Relaxed structures: Sc3CuZn2CdSi2

In Sc3CuZn2CdSi2, every Sc atom was replaced by Mg or La. Each began in the structure of Sc3CuZn2CdSi2, and the atoms and the lattice relaxed within its symmetry.

Mg3CuZn2CdSi2 (Amm2), relaxed in PBEsol (VASP):
{"group": "Amm2", "cell": {"a": 4.049, "b": 11.152, "c": 6.768}, "sites": [["Cd", "2b", 0.5, 0, 0.7564], ["Cu", "2a", 0, 0, 0.017], ["Mg", "2a", 0, 0, 0.4103], ["Mg", "4d", 0, 0.2097, 0.7831], ["Si", "4e", 0.5, 0.1755, 0.4918], ["Zn", "4e", 0.5, 0.1193, 0.1332]]}

La3CuZn2CdSi2 (Amm2), relaxed in PBEsol (VASP):
{"group": "Amm2", "cell": {"a": 4.475, "b": 12.161, "c": 7.086}, "sites": [["Cd", "2b", 0.5, 0, 0.769], ["Cu", "2a", 0, 0, 0.0108], ["La", "2a", 0, 0, 0.4091], ["La", "4d", 0, 0.207, 0.7911], ["Si", "4e", 0.5, 0.1709, 0.4934], ["Zn", "4e", 0.5, 0.1192, 0.121]]}

La3CuZn2CdSi2 (Amm2), held on the lattice of Sc3CuZn2CdSi2, relaxed in r2SCAN (VASP):
{"group": "Amm2", "cell": {"a": 4.076, "b": 11.299, "c": 6.652}, "sites": [["Cd", "2b", 0.5, 0, 0.7684], ["Cu", "2a", 0, 0, 0.017], ["La", "2a", 0, 0, 0.4124], ["La", "4d", 0, 0.2079, 0.7881], ["Si", "4e", 0.5, 0.172, 0.4922], ["Zn", "4e", 0.5, 0.118, 0.1209]]}

La3CuZn2CdSi2 (Amm2), held on the lattice of Sc3CuZn2CdSi2, relaxed in PBEsol (VASP):
{"group": "Amm2", "cell": {"a": 4.038, "b": 11.206, "c": 6.599}, "sites": [["Cd", "2b", 0.5, 0, 0.7678], ["Cu", "2a", 0, 0, 0.016], ["La", "2a", 0, 0, 0.4137], ["La", "4d", 0, 0.2093, 0.7876], ["Si", "4e", 0.5, 0.1715, 0.4931], ["Zn", "4e", 0.5, 0.1179, 0.1206]]}
